Relaxed structures: F-43m BeSe(110) on I41/a BaWO4(101)

6 cells of BeSe(110) on 3 of BaWO4(101), with [1-10] along [11-1]; the film is strained by +4.9% and −2.1% in the plane and −0.2% along its normal. The learned potential PET-MAD placed the film on the substrate, for up to three pairs of terminations. DFT then relaxed up to 6 Å on each side of the interface, with the rest of the substrate held and the rest of the film rigid, and the same atoms of each slab alone.

The interface (24 Ba, 60 Be, 96 O, 60 Se and 24 W atoms), relaxed in r2SCAN+rVV10:
264
Lattice="-2.8045 6.8779 0 -14.0226 -6.8779 0 0 0 51.2" pbc="T T F"
O -12.283 -0.281 6.809
O -6.673 -0.281 6.809
O -1.065 -0.281 6.809
Ba -11.142 -5.098 6.923
Ba -8.337 1.78 6.923
Ba -2.728 1.78 6.923
O -10.596 -2.6 7.144
O -7.791 4.278 7.144
O -2.182 4.278 7.144
O -13.358 -3.771 7.704
O -7.749 -3.771 7.704
O -4.944 3.107 7.704
W -11.174 -1.112 7.912
W -5.565 -1.112 7.912
W -2.76 5.766 7.912
O -15.385 -0.011 8.179
O -9.776 -0.011 8.179
O -4.167 -0.011 8.179
O -12.556 1.68 9.115
O -6.947 1.68 9.115
O -1.338 1.68 9.115
W -14.025 -4.022 9.318
W -8.416 -4.022 9.318
W -5.612 2.856 9.318
O -11.947 -1.467 9.493
O -6.338 -1.468 9.493
O -3.533 5.41 9.493
O -14.722 -2.562 10.071
O -9.113 -2.562 10.071
O -6.309 4.316 10.071
O -12.716 -4.632 10.368
O -9.912 2.246 10.368
O -4.302 2.246 10.368
Ba -14.018 -0.021 10.587
Ba -8.409 -0.021 10.587
Ba -2.8 -0.021 10.587
Ba -11.218 -2.851 11.871
Ba -8.414 4.027 11.871
Ba -2.804 4.027 11.871
O -12.514 1.781 12.089
O -6.904 1.781 12.089
O -1.295 1.781 12.089
O -16.11 -0.281 12.376
O -10.501 -0.281 12.376
O -4.892 -0.281 12.376
O -13.306 -1.322 12.841
O -7.697 -1.322 12.841
O -4.892 5.556 12.841
W -14.023 -5.718 13.151
W -11.218 1.16 13.151
W -5.609 1.16 13.151
O -12.727 -4.513 13.398
O -9.923 2.365 13.398
O -4.314 2.365 13.398
O -15.318 -2.912 14.185
O -9.709 -2.912 14.185
O -6.904 3.966 14.185
W -14.023 -1.707 14.432
W -8.414 -1.707 14.432
W -5.609 5.171 14.432
O -11.935 0.775 14.742
O -6.326 0.775 14.742
O -0.717 0.775 14.742
O -14.739 -0.266 15.207
O -9.13 -0.266 15.207
O -3.521 -0.266 15.207
O -12.727 -2.328 15.494
O -7.118 -2.328 15.494
O -4.314 4.55 15.494
Ba -11.218 -4.574 15.712
Ba -8.414 2.304 15.712
Ba -2.804 2.304 15.712
Ba -11.218 -0.564 16.993
Ba -5.609 -0.563 16.993
Ba -2.804 6.314 16.993
O -15.318 -2.81 17.211
O -9.709 -2.81 17.211
O -6.904 4.068 17.211
O -13.306 -4.872 17.498
O -10.501 2.006 17.498
O -4.892 2.006 17.498
O -13.306 0.965 17.963
O -7.697 0.965 17.963
O -2.088 0.965 17.963
W -14.023 -3.431 18.273
W -8.414 -3.431 18.273
W -5.609 3.447 18.273
O -12.727 -2.225 18.52
O -7.118 -2.225 18.52
O -4.314 4.652 18.52
O -15.318 -0.625 19.306
O -9.709 -0.625 19.306
O -4.1 -0.625 19.306
W -14.023 0.58 19.553
W -8.414 0.58 19.553
W -2.804 0.58 19.553
O -14.739 -3.816 19.863
O -9.13 -3.816 19.863
O -6.326 3.062 19.863
O -11.935 -4.857 20.328
O -9.13 2.021 20.328
O -3.521 2.021 20.328
O -12.727 -0.041 20.616
O -7.118 -0.041 20.616
O -1.509 -0.041 20.616
Ba -11.218 -2.287 20.834
Ba -5.609 -2.287 20.834
Ba -2.804 4.591 20.834
Ba -14.028 -5.099 22.127
Ba -11.251 1.744 22.129
Ba -5.651 1.695 22.124
O -9.695 -0.462 22.221
O -4.14 -0.468 22.275
O -15.263 -0.411 22.3
O -13.368 -2.522 22.442
O -5.003 4.239 22.422
O -7.715 -2.547 22.61
W -2.774 -1.153 23.216
O -10.502 -3.795 23.291
W -13.992 -1.098 23.348
W -8.496 -1.126 23.368
O -1.358 -0.093 23.445
O -2.228 3.264 23.401
O -7.583 2.967 23.484
O -12.766 0.174 23.705
O -7.229 0.08 23.8
O -9.893 1.645 24.531
O -12.751 -5.01 24.55
O -4.317 1.748 24.566
W -11.462 -3.817 24.787
O -9.389 -1.551 24.818
O -14.843 -1.516 24.828
O -3.376 -1.497 24.826
O -12.209 -2.238 24.962
W -8.473 2.627 24.971
W -2.856 2.688 24.954
O -6.249 -2.698 25.527
O -1.697 1.618 25.681
Ba -5.555 -0.248 25.849
Ba -2.836 6.595 25.788
Ba -11.377 0.011 25.961
O -3.18 3.967 26.25
O -10.615 -4.268 26.358
O -7.548 1.802 26.357
Be -11.306 -4.346 27.791
Se -13.316 -3.234 27.84
Be -8.156 1.5 27.808
Be -3.655 3.762 27.758
Se -8.646 -0.818 27.871
Se -5.539 4.982 27.902
Se -14.602 0.26 27.974
Se -4.036 1.521 28.028
Se -10.154 2.521 27.957
Be -7.157 -2.255 28.391
Be -13.183 -1.225 28.544
Be -2.473 0.155 28.487
Se -2.34 4.317 29.635
Be -14.452 -3.729 29.669
Se -10.25 -3.713 29.716
Be -9.727 -1.473 29.734
Se -5.637 -1.423 29.746
Be -15.832 -0.342 29.744
Se -0.879 0.877 29.742
Se -7.037 2.064 29.718
Se -11.631 -0.331 29.776
Be -5.186 0.909 29.793
Be -11.209 1.97 29.784
Be -6.532 4.295 29.751
Be -11.424 -4.308 31.533
Be -8.16 1.424 31.548
Be -3.468 3.725 31.514
Se -13.328 -3.162 31.556
Be -6.777 -2.035 31.595
Be -12.844 -0.916 31.607
Se -8.633 -0.846 31.58
Se -14.706 0.288 31.576
Be -2.084 0.258 31.583
Se -3.963 1.445 31.581
Se -10.045 2.577 31.59
Se -5.364 4.883 31.571
Be -14.471 -3.749 33.378
Se -10.271 -3.721 33.378
Be -9.797 -1.456 33.378
Se -5.597 -1.428 33.378
Be -15.873 -0.31 33.378
Se -11.674 -0.282 33.378
Be -5.123 0.836 33.378
Se -0.923 0.865 33.378
Be -11.199 1.983 33.378
Se -7 2.011 33.378
Be -6.525 4.275 33.378
Se -2.325 4.304 33.378
Be -11.433 -4.322 35.197
Se -13.31 -3.148 35.197
Be -6.759 -2.029 35.197
Be -12.835 -0.883 35.197
Se -8.636 -0.855 35.197
Se -14.712 0.291 35.197
Be -2.084 0.263 35.197
Be -8.161 1.41 35.197
Se -3.961 1.438 35.197
Se -10.038 2.584 35.197
Be -3.487 3.702 35.197
Se -5.364 4.877 35.197
Be -14.471 -3.749 37.015
Se -10.271 -3.721 37.015
Be -9.797 -1.456 37.015
Se -5.597 -1.428 37.015
Be -15.873 -0.31 37.015
Se -11.674 -0.282 37.015
Be -5.123 0.836 37.015
Se -0.923 0.865 37.015
Be -11.199 1.983 37.015
Se -7 2.011 37.015
Be -6.525 4.275 37.015
Se -2.325 4.304 37.015
Be -11.433 -4.322 38.834
Se -13.31 -3.148 38.833
Be -6.759 -2.029 38.834
Be -12.835 -0.883 38.834
Se -8.636 -0.855 38.833
Se -14.712 0.291 38.833
Be -2.084 0.263 38.834
Be -8.161 1.41 38.834
Se -3.961 1.438 38.833
Se -10.038 2.584 38.833
Be -3.487 3.702 38.834
Se -5.364 4.877 38.833
Be -14.475 -3.755 40.628
Se -10.277 -3.728 40.645
Be -9.8 -1.462 40.628
Se -5.603 -1.435 40.645
Be -15.877 -0.316 40.628
Se -11.68 -0.289 40.645
Be -5.126 0.831 40.628
Se -0.929 0.857 40.645
Be -11.203 1.977 40.628
Se -7.006 2.004 40.645
Be -6.528 4.269 40.628
Se -2.331 4.296 40.645
Be -11.425 -4.314 42.507
Se -13.306 -3.149 42.455
Be -6.751 -2.021 42.507
Be -12.827 -0.875 42.507
Se -8.632 -0.856 42.455
Se -14.709 0.29 42.455
Be -2.076 0.271 42.507
Be -8.153 1.418 42.507
Se -3.958 1.436 42.455
Se -10.034 2.583 42.455
Be -3.479 3.71 42.507
Se -5.36 4.875 42.455
Be -14.808 -3.923 43.83
Be -10.133 -1.631 43.83
Be -16.21 -0.484 43.83
Be -5.459 0.662 43.83
Be -11.536 1.808 43.83
Be -6.862 4.101 43.83
Se -10.339 -3.741 44.366
Se -5.665 -1.449 44.366
Se -11.741 -0.302 44.366
Se -0.991 0.844 44.366
Se -7.067 1.99 44.366
Se -2.393 4.283 44.366

The strained slab of F-43m BeSe(110) alone (60 Be and 60 Se atoms), relaxed in r2SCAN+rVV10:
120
Lattice="-2.8045 6.8779 0 -14.0226 -6.8779 0 0 0 30.24" pbc="T T F"
Se -13.383 -3.176 6.851
Se -8.709 -0.883 6.851
Se -14.785 0.264 6.851
Se -4.034 1.41 6.851
Se -10.111 2.556 6.851
Se -5.437 4.849 6.851
Be -11.763 -4.5 7.384
Be -7.089 -2.207 7.384
Be -13.166 -1.061 7.384
Be -2.415 0.085 7.383
Be -8.492 1.232 7.384
Be -3.817 3.524 7.384
Be -14.476 -3.757 8.706
Be -9.802 -1.464 8.706
Be -15.878 -0.318 8.706
Be -5.128 0.828 8.706
Be -11.204 1.975 8.706
Be -6.53 4.267 8.706
Se -10.279 -3.733 8.767
Se -5.604 -1.44 8.767
Se -11.681 -0.294 8.767
Se -0.93 0.852 8.767
Se -7.007 1.999 8.767
Se -2.333 4.291 8.767
Be -11.444 -4.342 10.596
Se -13.329 -3.171 10.573
Be -6.77 -2.049 10.596
Be -12.847 -0.903 10.596
Se -8.655 -0.878 10.573
Be -2.096 0.244 10.596
Se -14.732 0.268 10.573
Be -8.172 1.39 10.596
Se -3.981 1.414 10.573
Se -10.057 2.561 10.573
Be -3.498 3.683 10.596
Se -5.383 4.854 10.573
Be -14.48 -3.765 12.393
Se -10.28 -3.737 12.393
Be -9.806 -1.472 12.393
Se -5.606 -1.444 12.393
Be -15.882 -0.326 12.393
Se -11.683 -0.298 12.393
Be -5.131 0.82 12.393
Se -0.932 0.848 12.393
Be -11.208 1.966 12.393
Se -7.008 1.995 12.393
Be -6.534 4.259 12.393
Se -2.334 4.287 12.393
Be -11.442 -4.338 14.212
Se -13.319 -3.164 14.212
Be -6.767 -2.046 14.212
Be -12.844 -0.899 14.212
Se -8.644 -0.871 14.212
Be -2.093 0.247 14.212
Se -14.721 0.275 14.212
Be -8.17 1.393 14.212
Se -3.97 1.422 14.212
Se -10.047 2.568 14.212
Be -3.495 3.686 14.212
Se -5.372 4.86 14.212
Be -14.48 -3.765 16.03
Se -10.28 -3.737 16.03
Be -9.806 -1.472 16.03
Se -5.606 -1.444 16.03
Be -15.882 -0.326 16.03
Se -11.683 -0.298 16.03
Be -5.131 0.82 16.03
Se -0.932 0.848 16.03
Be -11.208 1.966 16.03
Se -7.008 1.995 16.03
Be -6.534 4.259 16.03
Se -2.334 4.287 16.03
Be -11.442 -4.338 17.849
Se -13.319 -3.164 17.848
Be -6.767 -2.046 17.849
Be -12.844 -0.899 17.849
Se -8.644 -0.871 17.848
Be -2.093 0.247 17.849
Se -14.721 0.275 17.848
Be -8.17 1.393 17.849
Se -3.97 1.422 17.848
Se -10.047 2.568 17.848
Be -3.495 3.686 17.849
Se -5.372 4.86 17.848
Be -14.483 -3.771 19.643
Be -9.809 -1.478 19.643
Be -15.886 -0.332 19.643
Be -5.135 0.814 19.643
Be -11.211 1.961 19.643
Be -6.537 4.253 19.643
Se -10.286 -3.744 19.66
Se -5.612 -1.452 19.66
Se -11.689 -0.305 19.66
Se -0.938 0.841 19.66
Se -7.014 1.988 19.66
Se -2.34 4.28 19.66
Be -11.434 -4.33 21.522
Se -13.315 -3.165 21.47
Be -6.759 -2.038 21.522
Be -12.836 -0.891 21.522
Se -8.641 -0.873 21.47
Se -14.717 0.274 21.47
Be -2.085 0.255 21.522
Be -8.162 1.401 21.522
Se -3.967 1.42 21.47
Se -10.043 2.566 21.47
Be -3.487 3.694 21.522
Se -5.369 4.859 21.47
Be -14.816 -3.94 22.845
Be -10.142 -1.647 22.845
Be -16.219 -0.501 22.845
Be -5.468 0.646 22.845
Be -11.544 1.792 22.845
Be -6.87 4.085 22.845
Se -10.348 -3.758 23.381
Se -5.674 -1.465 23.381
Se -11.75 -0.319 23.381
Se -0.999 0.828 23.381
Se -7.076 1.974 23.381
Se -2.402 4.267 23.381
